Relaxed point defects in AgInTe2 (I-42d)

Each is one defect in a periodic cell, named by the atoms that it adds and removes. Nearby atoms may have rearranged, and its site needn't be the most stable one. Unless it was free, the lattice is the bulk crystal's, which may come from another functional.

One Te vacancy (Ag12In12Te23, charge +2), relaxed in r2SCAN+rVV10:
47
Lattice="3.2383 -9.7148 -6.3782 3.2383 9.7148 -6.3782 9.7148 -3.2383 6.3782" pbc="T T T"
Ag 6.446 -3.427 -9.572
Ag 6.086 3.577 -9.203
In 10.088 -0.532 -9.125
Te 4.84 1.546 -7.977
Te 4.677 -4.779 -7.94
Te 7.979 -1.778 -7.935
In 6.875 -5.936 -6.83
In 6.435 6.417 -6.386
Ag 9.716 -3.279 -6.346
In 6.511 0.029 -6.332
In 12.999 0.017 -6.289
Te 4.828 -1.552 -4.755
Te 11.317 -1.635 -4.793
Te 8.224 1.581 -4.793
Te 4.846 4.776 -4.792
Te 8.159 -4.867 -4.661
Te 14.619 -4.936 -4.727
Ag 9.769 -6.592 -3.172
In 12.928 -3.292 -3.226
In 6.431 -3.193 -3.186
Ag 9.763 -0.043 -3.153
Ag 3.202 0.06 -3.205
In 6.59 3.214 -3.247
Te 4.863 1.63 -1.652
Te 11.281 -11.3 -1.638
Te 8.105 -8.096 -1.567
Te 4.902 -4.905 -1.576
Te 11.252 -4.867 -1.629
Te 1.668 -1.57 -1.6
Te 8.068 -1.563 -1.608
Te 11.369 1.596 -1.627
Te 8.107 4.894 -1.597
Ag 12.547 6.133 -0.359
Ag 12.973 -0.014 -0.062
Ag 6.525 0.098 -0.058
Ag 6.529 -6.477 0.03
Ag 12.908 -6.276 0.03
In 9.666 -3.218 -0.014
In 9.75 3.229 -0.036
Te 4.894 -1.58 1.457
Te 11.378 -1.619 1.526
Te 11.398 -8.001 1.566
Te 8.042 -4.812 1.614
Te 8.104 1.623 1.563
In 9.728 -0.052 3.108
In 9.712 -6.424 3.178
Ag 6.404 -3.179 3.153

One Te vacancy (Ag12In12Te23, charge -2), loosely relaxed in r2SCAN+rVV10:
47
Lattice="3.2383 -9.7148 -6.3782 3.2383 9.7148 -6.3782 9.7148 -3.2383 6.3782" pbc="T T T"
Ag 6.666 -3.197 -9.48
Ag 6.294 3.445 -9.26
Te 4.981 -4.823 -8.002
Te 8.314 -1.666 -7.908
Te 4.939 1.511 -7.916
Ag 3.365 -3.224 -6.472
Ag 3.33 3.202 -6.358
Ag 9.622 -3.53 -6.265
In 6.601 -0.202 -6.343
In 5.656 -7.241 -6.228
Te 7.805 -5.169 -4.955
Te 14.696 -4.87 -4.77
Te 11.317 -1.703 -4.838
Te 8.179 1.606 -4.832
Te 4.925 4.859 -4.799
Te 4.834 -1.636 -4.712
In 5.692 -9.022 -3.376
Ag 9.621 -6.381 -3.263
In 6.594 -3.344 -3.286
In 12.987 -3.25 -3.213
Ag 9.766 -0.023 -3.217
In 6.515 3.168 -3.17
Ag 3.384 0.156 -3.136
Te 11.379 -11.239 -1.67
Te 8.134 -8.164 -1.711
Te 8.185 4.913 -1.656
Te 11.336 -4.896 -1.63
Te 1.764 -1.569 -1.592
Te 8.097 -1.606 -1.618
Te 11.431 1.583 -1.627
Te 4.984 -4.882 -1.521
Te 4.892 1.714 -1.482
In 9.688 -9.683 -0.023
Ag 6.693 -6.571 -0.02
In 9.753 -3.212 -0.019
Ag 6.387 -0.113 0.009
In 9.765 3.244 -0.044
In 3.41 -3.178 0.098
Te 8.031 1.662 1.499
Te 11.449 -8.088 1.56
Te 8.099 -4.799 1.638
Te 11.369 -1.586 1.614
Te 4.632 -1.341 1.76
Ag 6.406 -3.039 3.076
In 9.769 0.206 3.149
In 9.818 -6.431 3.185
Ag 9.569 -3.344 6.133

One Te vacancy (Ag12In12Te23, charge +1, atomic moments summing to 0.6 μB), relaxed in r2SCAN+rVV10:
47
Lattice="3.2383 -9.7148 -6.3782 3.2383 9.7148 -6.3782 9.7148 -3.2383 6.3782" pbc="T T T"
Ag 6.37 -3.54 -9.478
Ag 6.076 3.606 -9.187
In 10.144 -0.527 -9.129
Te 8.017 -1.786 -7.954
Te 4.842 1.553 -7.968
Te 4.578 -4.874 -7.779
In 7.356 -5.363 -7.354
In 6.519 -0.003 -6.353
Ag 3.263 3.231 -6.403
In 6.399 6.399 -6.4
Ag 9.59 -3.49 -6.282
Ag 3.194 -3.015 -6.284
In 12.979 -0.027 -6.272
Te 8.292 1.539 -4.86
Te 11.289 -1.744 -4.843
Te 4.885 4.757 -4.753
Te 14.638 -4.976 -4.695
Te 4.851 -1.534 -4.717
Te 7.989 -5.043 -4.586
In 6.614 3.058 -3.257
In 12.937 -3.306 -3.21
In 6.494 -3.191 -3.197
Ag 9.811 -0.094 -3.189
Ag 3.205 0.089 -3.187
Ag 9.543 6.572 -3.236
Ag 9.841 -6.525 -3.141
Te 11.245 -11.32 -1.655
Te 8.169 -8.09 -1.575
Te 4.902 -4.869 -1.583
Te 11.272 -4.825 -1.556
Te 1.643 -1.566 -1.609
Te 8.07 -1.525 -1.599
Te 11.364 1.579 -1.622
Te 4.831 1.659 -1.626
Te 8.096 4.839 -1.621
Ag 12.503 6.114 -0.356
Ag 6.514 0.153 -0.087
Ag 6.556 -6.457 -0.024
In 9.646 -3.173 0.007
In 9.749 3.22 -0.025
Te 4.864 -1.548 1.394
Te 11.349 -8.004 1.578
Te 8.006 -4.783 1.622
Te 11.348 -1.589 1.567
Te 8.081 1.638 1.564
In 9.672 -6.412 3.179
In 9.715 0.013 3.158

One Te vacancy (Ag12In12Te23, charge -1, atomic moments summing to 0.7 μB), relaxed in r2SCAN+rVV10:
47
Lattice="3.2383 -9.7148 -6.3782 3.2383 9.7148 -6.3782 9.7148 -3.2383 6.3782" pbc="T T T"
Ag 6.576 -3.291 -9.393
Ag 6.147 3.571 -9.258
Te 8.227 -1.52 -8.089
Te 4.994 -4.966 -7.86
Te 4.874 1.574 -7.945
Ag 9.665 -3.266 -6.461
Ag 3.36 -3.242 -6.486
In 6.575 -0.091 -6.395
Ag 3.277 3.233 -6.365
In 6.136 -6.977 -5.948
Te 8.037 -4.922 -4.927
Te 4.858 -1.621 -4.783
Te 11.294 -1.645 -4.835
Te 8.148 1.629 -4.807
Te 4.866 4.86 -4.772
Te 14.628 -4.96 -4.689
In 6.103 -9.212 -3.626
In 6.563 -3.268 -3.256
Ag 9.659 -6.407 -3.244
In 12.949 -3.235 -3.224
Ag 9.74 0 -3.208
Ag 3.356 0.076 -3.175
In 6.468 3.183 -3.155
Te 8.087 -8.101 -1.709
Te 11.363 -11.289 -1.611
Te 4.946 -4.891 -1.584
Te 11.356 -4.9 -1.623
Te 1.725 -1.586 -1.604
Te 8.125 -1.601 -1.605
Te 11.375 1.592 -1.61
Te 8.139 4.878 -1.622
Te 4.869 1.632 -1.489
Ag 12.633 6.138 -0.289
In 9.66 -9.681 -0.048
Ag 6.601 -6.528 -0.002
In 9.759 -3.236 -0.015
Ag 6.465 -0.072 0.012
In 9.714 3.212 0.001
In 3.337 -3.232 0.058
Te 11.376 -8.038 1.507
Te 8.08 -4.814 1.61
Te 11.383 -1.614 1.61
Te 8.058 1.611 1.596
Te 4.792 -1.517 1.686
In 9.752 -6.442 3.183
Ag 6.47 -3.157 3.179
In 9.797 0.097 3.203

One In vacancy (Ag12In11Te24, charge -3), relaxed in r2SCAN+rVV10:
47
Lattice="3.2383 -9.7148 -6.3782 3.2383 9.7148 -6.3782 9.7148 -3.2383 6.3782" pbc="T T T"
Ag 6.49 -0.011 -12.681
In 9.639 -0.167 -9.489
Ag 6.659 -3.144 -9.413
Ag 6.307 3.145 -9.425
Te 4.861 -4.801 -7.955
Te 7.921 -1.366 -7.759
Te 5.006 1.416 -7.752
Ag 9.553 -3.164 -6.515
Ag 3.356 3.194 -6.498
In 6.487 -6.505 -6.377
In 12.914 0.008 -6.369
In 6.481 6.418 -6.382
Ag 9.658 3.094 -6.252
Ag 3.31 -3.123 -6.249
Te 5.087 -1.462 -5.006
Te 7.861 1.451 -5.017
Te 8.095 -4.843 -4.776
Te 11.252 -1.632 -4.812
Te 4.848 -8.077 -4.718
Te 14.595 -4.854 -4.686
Te 4.817 4.866 -4.744
In 6.302 -3.18 -3.285
Ag 3.349 -0.174 -3.326
Ag 9.607 0.155 -3.34
In 6.614 3.154 -3.305
Ag 9.718 -6.453 -3.185
In 12.964 3.219 -3.183
Ag 9.697 6.462 -3.182
In 13.013 -3.041 -3.103
Te 8.106 -1.616 -1.681
Te 4.838 1.602 -1.669
Te 11.343 -11.363 -1.584
Te 8.085 -8.088 -1.635
Te 4.874 -4.94 -1.589
Te 11.37 -4.862 -1.613
Te 1.638 -1.586 -1.599
Te 11.306 1.577 -1.605
Te 8.056 4.886 -1.57
Ag 6.503 0.016 -0.082
In 9.711 -3.231 -0.037
In 9.753 3.295 0.013
Te 4.9 -1.616 1.547
Te 11.389 -8.107 1.591
Te 8.068 -4.884 1.578
Te 11.392 -1.626 1.574
Te 8.088 1.619 1.584
In 9.762 -0.003 3.19

One interstitial Te atom (Ag12In12Te25, charge -2), relaxed in r2SCAN+rVV10:
49
Lattice="3.2383 -9.7148 -6.3782 3.2383 9.7148 -6.3782 9.7148 -3.2383 6.3782" pbc="T T T"
Ag 6.523 -3.283 -9.538
Te 5.157 -5.248 -8.213
Te 4.97 1.616 -8.13
Te 8.153 -1.709 -7.973
Ag 3.613 -3.539 -6.698
Ag 9.814 -3.393 -6.477
Ag 3.334 3.1 -6.466
In 6.699 -6.537 -6.388
In 6.512 -0.016 -6.441
In 12.953 -0.282 -6.33
Ag 9.644 3.371 -6.296
Ag 3.245 9.644 -6.339
Te 10.471 -7.136 -5.22
Te 4.823 -1.711 -4.943
Te 4.863 4.848 -4.871
Te 4.942 -8.14 -4.837
Te 14.61 -4.977 -4.796
Te 8.118 1.6 -4.799
Te 8.168 -4.816 -4.683
Te 11.223 -1.743 -4.703
Ag 3.306 -6.438 -3.36
In 6.514 -9.74 -3.18
In 12.983 -3.335 -3.219
In 6.5 -3.154 -3.232
Ag 3.35 -0.193 -3.24
In 6.469 3.243 -3.202
Ag 9.706 0.009 -3.148
Ag 9.578 -6.442 -2.69
In 11.782 -8.429 -2.289
Te 8.234 4.948 -1.848
Te 4.88 -4.865 -1.679
Te 4.928 1.442 -1.714
Te 11.452 1.584 -1.689
Te 11.439 -11.398 -1.584
Te 1.626 -1.626 -1.63
Te 8.105 -1.604 -1.558
Te 11.469 -4.861 -1.452
Te 7.965 -8.205 -1.35
In 9.695 3.172 -0.08
In 3.284 -3.239 -0.045
In 9.944 -3.07 0.055
Ag 6.609 0.051 0.141
Te 11.407 -8.122 1.395
Te 9.442 0.48 1.4
Te 8.234 -4.82 1.5
Te 4.925 -1.6 1.559
Te 11.567 -1.599 1.73
In 9.815 -6.542 3.065
Ag 6.679 -3.15 3.06

One interstitial Te atom (Ag12In12Te25, charge -1, atomic moments summing to 0.6 μB), loosely relaxed in r2SCAN+rVV10:
49
Lattice="3.2383 -9.7148 -6.3782 3.2383 9.7148 -6.3782 9.7148 -3.2383 6.3782" pbc="T T T"
Ag 6.48 -0.001 -12.679
Ag 6.562 -3.189 -9.595
In 9.746 -0.009 -9.51
Te 5.032 1.605 -8.178
Te 5.155 -5.018 -8.071
Te 8.176 -1.71 -7.919
Ag 3.48 -3.458 -6.568
Ag 3.417 3.163 -6.593
Ag 9.77 -3.434 -6.378
In 6.511 -0.004 -6.423
In 6.654 -6.495 -6.292
In 12.861 -0.188 -6.227
Te 4.875 -1.698 -4.884
Te 4.832 4.858 -4.876
Te 4.92 -8.112 -4.782
Te 14.583 -4.939 -4.814
Te 8.121 1.648 -4.812
Te 11.179 -1.727 -4.654
Te 8.276 -4.964 -4.573
Ag 3.344 -6.349 -3.321
In 6.579 -3.203 -3.256
In 12.98 -3.306 -3.206
Ag 3.293 -0.268 -3.212
In 6.508 3.318 -3.224
Ag 9.659 0.063 -3.141
Ag 9.95 -6.801 -2.801
In 12.07 -8.679 -2.406
Te 4.748 1.638 -1.834
Te 8.229 4.97 -1.759
Te 11.431 1.609 -1.694
Te 4.895 -4.807 -1.643
Te 1.58 -1.591 -1.58
Te 8.104 -1.586 -1.56
Te 11.344 -11.328 -1.49
Te 11.455 -4.907 -1.522
Te 8.023 -8.136 -1.385
Ag 6.201 -0.081 -0.254
In 3.252 -3.218 -0.025
In 9.91 -3.133 -0.002
In 9.692 3.152 -0.047
Ag 6.441 -6.326 0.068
Te 7.256 2.209 1.016
Te 9.595 0.293 1.362
Te 11.371 -8.091 1.469
Te 8.184 -4.751 1.535
Te 11.724 -1.715 1.534
Te 4.883 -1.59 1.582
In 9.769 -6.462 3.084
Ag 6.62 -3.105 3.115

One interstitial Ag atom (Ag13In12Te24, charge +1), relaxed in r2SCAN+rVV10:
49
Lattice="3.2383 -9.7148 -6.3782 3.2383 9.7148 -6.3782 9.7148 -3.2383 6.3782" pbc="T T T"
Ag 6.529 -3.252 -9.596
Ag 6.452 3.191 -9.506
Te 4.936 -4.857 -7.994
Te 8.079 -1.623 -7.994
Te 4.779 1.703 -7.9
Ag 3.243 -9.67 -6.371
In 6.502 -6.546 -6.396
Ag 3.271 -3.309 -6.427
Ag 9.728 -3.144 -6.37
In 6.483 0.043 -6.401
In 12.924 -0.019 -6.363
Ag 9.709 3.17 -6.366
Te 8.126 -4.845 -4.869
Te 4.802 -1.618 -4.866
Te 4.83 -8.083 -4.766
Te 4.812 4.837 -4.844
Te 14.647 -4.8 -4.74
Te 11.269 -1.567 -4.712
Te 8.134 1.586 -4.74
In 6.349 -3.348 -3.329
In 6.487 -9.741 -3.227
In 12.964 -3.193 -3.18
In 6.474 3.261 -3.224
Ag 9.574 -6.384 -3.128
Ag 3.395 -0.079 -3.085
Ag 9.7 0.026 -3.015
Te 8.056 -1.775 -1.673
Te 11.284 -11.393 -1.59
Te 8.087 -8.101 -1.604
Te 4.855 -4.928 -1.58
Te 11.386 -4.939 -1.637
Te 1.624 -1.554 -1.584
Te 4.958 1.572 -1.574
Te 11.366 1.787 -1.638
Te 8.047 4.958 -1.619
In 9.704 -3.389 -0.036
In 3.247 -3.239 -0.022
Ag 6.673 -0.012 -0.002
Ag 9.713 -0.003 -0.025
Ag 12.74 0.019 0.031
In 9.726 3.42 -0.005
Te 4.914 -1.589 1.524
Te 11.42 -8.15 1.56
Te 8.028 -4.895 1.598
Te 11.311 -1.731 1.67
Te 8.112 1.72 1.656
In 9.862 -6.408 3.063
Ag 6.443 -3.219 3.147
In 9.701 -0.009 3.293

Te in place of one Ag atom (Ag11In12Te25, charge +1), loosely relaxed in r2SCAN+rVV10:
48
Lattice="3.2383 -9.7148 -6.3782 3.2383 9.7148 -6.3782 9.7148 -3.2383 6.3782" pbc="T T T"
Ag 6.289 -3.148 -9.66
In 9.737 -0.135 -9.518
Ag 6.321 3.241 -9.49
Te 4.837 -4.798 -7.969
Te 8.027 -1.718 -8.023
Te 4.787 1.577 -7.956
In 6.586 -6.339 -6.423
Ag 9.719 -3.189 -6.408
In 6.508 -0.001 -6.416
Ag 3.24 3.209 -6.362
Ag 3.22 -3.264 -6.342
Ag 9.735 3.188 -6.341
In 6.528 6.275 -6.279
In 12.796 0.003 -6.223
Te 14.53 -4.732 -4.887
Te 4.89 -1.653 -4.848
Te 8.1 1.612 -4.773
Te 4.956 -7.919 -4.677
Te 8.193 -4.804 -4.742
Te 11.202 -1.643 -4.672
Te 4.742 4.838 -4.713
Ag 3.416 0.135 -3.383
Ag 9.693 -6.494 -3.154
In 12.879 -3.342 -3.159
In 6.47 -3.247 -3.174
In 6.46 3.229 -3.181
Ag 9.643 6.433 -3.17
Ag 9.654 0.043 -3.11
In 12.883 3.186 -3.147
Te 2.038 -1.856 -1.874
Te 11.164 -11.221 -1.643
Te 8.064 -8.109 -1.599
Te 4.89 -4.994 -1.617
Te 8.065 -1.611 -1.561
Te 4.858 1.59 -1.568
Te 8.055 4.862 -1.569
Te 11.271 -4.939 -1.52
Te 11.296 1.587 -1.515
Te 0.686 0.473 -0.618
In 9.667 -3.265 0.031
Ag 6.473 -0.009 0.001
In 9.667 3.25 0.072
Te 11.313 -8.107 1.597
Te 8.035 -4.878 1.648
Te 4.888 -1.654 1.561
Te 11.308 -1.618 1.595
Te 8.008 1.614 1.608
In 9.716 0.053 3.171

Te in place of one In atom (Ag12In11Te25, charge +1), relaxed in r2SCAN+rVV10:
48
Lattice="3.2383 -9.7148 -6.3782 3.2383 9.7148 -6.3782 9.7148 -3.2383 6.3782" pbc="T T T"
Ag 6.466 -3.282 -9.598
Te 8.203 -1.777 -8.066
Te 4.765 1.786 -8.069
Te 4.854 -4.835 -7.975
In 6.468 -6.481 -6.383
Ag 9.772 -3.278 -6.362
Ag 16.176 -3.233 -6.362
Te 6.461 -0.023 -6.412
Te 4.827 -8.105 -4.785
Te 8.134 -4.873 -4.8
Te 14.604 -4.858 -4.78
Te 11.295 -1.605 -4.794
Te 4.848 4.85 -4.803
Te 4.73 -1.718 -4.677
Te 8.195 1.679 -4.717
In 6.526 -9.698 -3.235
Ag 9.708 -6.48 -3.178
Ag 3.271 -6.443 -3.227
In 6.518 -3.291 -3.155
In 12.918 -3.257 -3.221
Ag 3.182 0.014 -3.158
Ag 9.745 -0.018 -3.161
In 6.443 3.257 -3.145
Te 11.339 -11.367 -1.592
Te 8.092 -8.066 -1.588
Te 4.85 -4.897 -1.581
Te 11.328 -4.887 -1.596
Te 1.6 -1.59 -1.572
Te 8.091 -1.584 -1.595
Te 4.847 1.574 -1.591
Te 11.323 1.604 -1.597
Te 8.125 4.878 -1.608
In 9.72 -9.72 -0.016
Ag 6.502 -6.455 0.001
Ag 12.934 -6.502 -0.013
In 3.252 -3.222 -0.004
In 9.712 -3.236 -0.007
Ag 6.486 0.01 0.001
Ag 12.907 0.022 0.026
In 9.707 3.229 0.02
Te 11.35 -8.095 1.592
Te 8.07 -4.849 1.6
Te 4.92 -1.63 1.585
Te 11.345 -1.616 1.596
Te 8.053 1.622 1.604
In 9.716 -6.47 3.191
Ag 6.495 -3.232 3.197
In 9.7 0.004 3.19

Ag in place of one Te atom (Ag13In12Te23, charge +3), loosely relaxed in r2SCAN+rVV10:
48
Lattice="3.2383 -9.7148 -6.3782 3.2383 9.7148 -6.3782 9.7148 -3.2383 6.3782" pbc="T T T"
Ag 6.517 -3.235 -9.553
Ag 6.567 -0.397 -9.289
In 10.062 -0.455 -9.158
Ag 6.089 3.621 -9.231
Te 4.7 -4.701 -8.043
Te 4.919 1.509 -8.029
Te 8.217 -1.899 -7.678
In 6.821 -5.923 -6.859
Ag 3.333 3.287 -6.428
In 6.431 6.456 -6.424
In 6.551 -0.009 -6.208
Ag 10.036 -3.597 -6.108
Te 14.511 -4.881 -4.79
Te 11.293 -1.532 -4.809
Te 8.229 1.682 -4.815
Te 4.846 4.869 -4.78
Te 8.079 -4.876 -4.667
Te 4.77 -1.546 -4.748
Ag 9.767 -6.554 -3.232
In 12.805 -3.245 -3.241
In 6.411 -3.147 -3.175
Ag 9.693 0.028 -3.168
Ag 3.183 0.121 -3.204
In 6.568 3.275 -3.244
Te 11.326 -11.255 -1.684
Te 11.468 1.556 -1.717
Te 4.863 1.667 -1.662
Te 8.238 4.887 -1.67
Te 8.12 -8.049 -1.61
Te 4.897 -4.882 -1.583
Te 11.233 -4.869 -1.633
Te 1.653 -1.525 -1.616
Te 8.055 -1.522 -1.617
Ag 12.551 6.183 -0.357
In 9.788 3.1 -0.151
Ag 6.506 0.124 -0.059
In 9.78 -9.674 0.018
Ag 6.573 -6.434 -0.02
Ag 12.922 -6.291 -0.014
In 9.658 -3.187 -0.043
Te 4.852 -1.521 1.434
Te 11.396 -7.984 1.527
Te 11.414 -1.594 1.452
Te 8.115 1.649 1.531
Te 8.029 -4.757 1.589
In 9.772 -0.02 3.042
In 9.732 -6.361 3.116
Ag 6.426 -3.063 3.092

Ag in place of one Te atom (Ag13In12Te23, charge -1), relaxed in r2SCAN+rVV10:
48
Lattice="3.2383 -9.7148 -6.3782 3.2383 9.7148 -6.3782 9.7148 -3.2383 6.3782" pbc="T T T"
Ag 6.682 -3.088 -9.689
In 9.204 0.115 -9.571
Ag 6.34 3.384 -9.353
Te 4.899 -4.605 -8.194
Te 4.933 1.533 -7.928
Te 8.191 -1.847 -7.756
In 5.924 -6.588 -6.383
Ag 3.311 -3.211 -6.428
In 12.926 0.006 -6.373
Ag 3.299 3.195 -6.382
In 6.555 -0.142 -6.315
Ag 9.829 -3.489 -6.21
Te 7.97 -5.035 -4.873
Ag 4.454 -8.102 -4.778
Te 14.663 -4.783 -4.831
Te 11.319 -1.647 -4.75
Te 8.156 1.62 -4.801
Te 4.908 4.842 -4.827
Te 4.809 -1.626 -4.708
In 6.572 -3.286 -3.251
Ag 9.646 -6.469 -3.198
In 12.969 -3.264 -3.177
Ag 9.716 0.004 -3.167
In 6.489 3.198 -3.157
Ag 3.338 0.133 -3.148
Te 11.371 -11.235 -1.665
Te 8.091 -8.205 -1.683
Te 4.977 -4.909 -1.571
Te 11.302 -4.891 -1.608
Te 1.768 -1.589 -1.593
Te 8.057 -1.564 -1.576
Te 11.423 1.581 -1.622
Te 8.192 4.887 -1.648
Te 4.813 1.74 -1.49
Ag 6.637 -6.57 -0.024
In 9.727 -3.194 -0.013
Ag 6.347 -0.039 0.015
In 9.78 3.237 -0.034
In 3.392 -3.236 0.057
Te 8.028 1.668 1.495
Te 11.444 -8.107 1.55
Te 8.123 -4.859 1.605
Te 11.364 -1.585 1.609
Te 4.769 -1.514 1.739
Ag 6.523 -3.163 3.13
In 9.742 0.172 3.124
In 9.821 -6.455 3.192
Ag 9.609 -3.325 6.095

Ag in place of one Te atom (Ag13In12Te23, charge -3), loosely relaxed in r2SCAN+rVV10:
48
Lattice="3.2383 -9.7148 -6.3782 3.2383 9.7148 -6.3782 9.7148 -3.2383 6.3782" pbc="T T T"
Te 5.679 -0.697 -11.181
Ag 6.572 -2.824 -9.592
In 9.397 0.446 -9.376
Ag 6.267 3.367 -9.157
Te 4.926 -4.772 -8.309
Te 8.346 -1.735 -7.703
Te 4.833 1.622 -7.643
Ag 3.345 -3.31 -6.573
In 5.731 -6.952 -6.468
In 6.593 -0.138 -6.296
In 13.017 -0.121 -6.329
In 6.499 6.487 -6.265
Ag 9.718 -3.702 -6.19
Ag 9.827 3.139 -6.24
Te 7.76 -5.232 -4.938
Te 11.352 -1.779 -4.779
Te 4.798 -1.7 -4.783
Te 8.091 1.614 -4.693
Te 4.758 4.934 -4.716
Ag 4.22 -8.264 -4.538
Ag 9.695 -6.544 -3.379
In 6.491 -3.411 -3.291
Ag 9.475 6.414 -3.303
In 13.235 -3.168 -3.21
Ag 9.789 -0.067 -3.209
Ag 3.278 0.066 -3.244
In 13.018 3.108 -3.235
In 6.418 3.289 -3.092
Te 11.223 -11.312 -1.858
Te 11.433 -4.915 -1.813
Te 1.708 -1.678 -1.678
Te 8.08 -1.706 -1.701
Te 4.772 1.629 -1.552
Te 11.306 1.639 -1.645
Te 8.277 -8.06 -1.463
Te 8.213 4.723 -1.543
Te 4.941 -4.907 -1.443
Ag 0.535 0.635 -0.712
In 9.804 -3.301 -0.129
Ag 6.282 -0.281 -0.124
Ag 12.826 0.132 0.077
In 10.092 3.473 0.524
Te 7.87 1.528 1.256
Te 11.56 -8.198 1.55
Te 8.174 -4.824 1.62
Te 11.261 -1.603 1.58
Te 4.633 -1.463 1.734
In 9.524 0.212 2.994

Ag in place of one Te atom (Ag13In12Te23, charge +2, atomic moments summing to 0.6 μB), loosely relaxed in r2SCAN+rVV10:
48
Lattice="3.2383 -9.7148 -6.3782 3.2383 9.7148 -6.3782 9.7148 -3.2383 6.3782" pbc="T T T"
Ag 6.795 0.031 -9.851
Ag 6.571 -3.145 -9.512
Ag 6.174 3.484 -9.304
Te 4.765 -4.714 -8.039
Te 4.951 1.434 -8.031
Te 8.25 -1.731 -7.851
In 6.839 -5.981 -6.808
Ag 3.394 3.239 -6.48
Ag 9.823 -3.473 -6.261
Ag 3.217 -3.165 -6.333
In 6.581 -0.124 -6.261
Te 11.26 -1.584 -4.83
Te 8.186 1.664 -4.845
Te 4.829 4.887 -4.792
Te 14.476 -4.925 -4.709
Te 4.772 -1.578 -4.719
Te 8.104 -4.881 -4.64
In 6.281 -9.573 -3.387
In 6.533 3.258 -3.27
Ag 9.772 -6.566 -3.164
In 12.773 -3.251 -3.201
Ag 9.7 0.038 -3.205
Ag 3.192 0.097 -3.169
In 6.415 -3.171 -3.138
Te 8.058 -8.119 -1.696
Te 11.439 1.555 -1.678
Te 11.434 -11.314 -1.562
Te 4.889 -4.912 -1.571
Te 11.254 -4.897 -1.559
Te 8.083 -1.53 -1.607
Te 4.904 1.621 -1.614
Te 8.169 4.874 -1.646
Te 1.662 -1.537 -1.546
In 9.692 -9.703 -0.057
In 9.741 3.115 -0.127
Ag 6.613 -6.478 -0.044
In 3.29 -3.225 0.022
In 9.665 -3.195 0.002
Ag 6.464 -0.017 0.042
Ag 12.754 6.262 -0.027
Te 11.338 -8.066 1.548
Te 11.44 -1.589 1.476
Te 8.031 -4.791 1.616
Te 4.855 -1.562 1.639
Te 8.101 1.612 1.565
In 9.78 -0.037 3.092
In 9.745 -6.38 3.17
Ag 6.52 -3.121 3.226

Ag in place of one In atom (Ag13In11Te24, charge -2), relaxed in r2SCAN+rVV10:
48
Lattice="3.2383 -9.7148 -6.3782 3.2383 9.7148 -6.3782 9.7148 -3.2383 6.3782" pbc="T T T"
Ag 6.46 0.006 -12.695
Ag 6.55 -3.244 -9.554
Ag 6.409 3.237 -9.555
In 9.675 -0.102 -9.543
Te 4.858 -4.819 -7.975
Te 8.051 -1.616 -7.95
Te 4.894 1.624 -7.942
In 6.489 -6.485 -6.384
Ag 9.655 -3.226 -6.431
Ag 6.465 -0.004 -6.373
In 12.904 0 -6.375
Ag 3.282 3.21 -6.413
In 6.491 6.433 -6.375
Ag 3.26 -3.208 -6.347
Ag 9.716 3.192 -6.314
Te 4.847 -8.081 -4.759
Te 8.099 -4.843 -4.775
Te 4.841 -1.587 -4.813
Te 11.262 -1.634 -4.806
Te 8.11 1.559 -4.82
Te 4.857 4.819 -4.773
Te 14.584 -4.862 -4.731
Ag 9.706 -6.462 -3.183
In 6.37 -3.21 -3.227
In 12.985 -3.128 -3.156
Ag 3.233 -0.069 -3.19
Ag 9.72 0.043 -3.199
In 6.587 3.183 -3.241
In 12.956 3.231 -3.175
Ag 9.706 6.479 -3.184
Te 11.33 -11.355 -1.583
Te 8.076 -8.081 -1.628
Te 4.868 -4.933 -1.584
Te 11.353 -4.87 -1.618
Te 8.106 -1.62 -1.632
Te 4.853 1.606 -1.638
Te 11.338 1.595 -1.565
Te 8.091 4.892 -1.578
Te 1.6 -1.601 -1.547
Ag 6.501 0.014 -0.054
In 9.728 -3.238 -0.015
In 9.728 3.271 0.004
Te 11.339 -8.084 1.565
Te 8.082 -4.852 1.599
Te 4.911 -1.615 1.551
Te 11.371 -1.617 1.598
Te 8.069 1.626 1.589
In 9.724 0.002 3.19

Ag in place of one In atom (Ag13In11Te24, charge -1, atomic moments summing to 0.7 μB), relaxed in r2SCAN+rVV10:
48
Lattice="3.2383 -9.7148 -6.3782 3.2383 9.7148 -6.3782 9.7148 -3.2383 6.3782" pbc="T T T"
Ag 6.464 0.009 -12.707
Ag 6.541 -3.255 -9.573
Ag 6.41 3.238 -9.567
In 9.681 -0.08 -9.549
Te 4.862 -4.814 -7.975
Te 8.022 -1.608 -7.966
Te 4.919 1.617 -7.948
In 6.491 -6.483 -6.382
Ag 3.255 -3.214 -6.354
Ag 9.649 -3.212 -6.434
In 12.917 -0.002 -6.376
Ag 3.282 3.207 -6.413
In 6.492 6.444 -6.372
Ag 6.472 -0.003 -6.35
Ag 9.718 3.198 -6.333
Te 4.841 -8.079 -4.764
Te 8.103 -4.828 -4.78
Te 4.844 -1.6 -4.82
Te 11.265 -1.631 -4.799
Te 8.111 1.586 -4.82
Te 4.862 4.812 -4.776
Te 14.593 -4.859 -4.742
Ag 9.701 -6.46 -3.194
In 6.379 -3.211 -3.208
In 12.978 -3.159 -3.15
Ag 3.239 -0.075 -3.198
Ag 9.708 0.041 -3.208
In 6.575 3.186 -3.205
In 12.961 3.233 -3.167
Te 11.331 -11.36 -1.589
Te 8.083 -8.078 -1.624
Te 4.861 -4.932 -1.584
Te 11.341 -4.878 -1.612
Te 1.606 -1.595 -1.55
Te 8.11 -1.616 -1.627
Te 4.847 1.594 -1.632
Te 11.334 1.582 -1.574
Te 8.096 4.91 -1.573
Ag 6.497 0.005 -0.054
In 9.724 -3.238 0.001
In 9.72 3.261 0.021
Te 11.343 -8.083 1.569
Te 8.08 -4.864 1.601
Te 4.909 -1.613 1.563
Te 11.381 -1.618 1.6
Te 8.061 1.617 1.591
Ag 6.474 -3.238 3.183
In 9.724 0.005 3.197
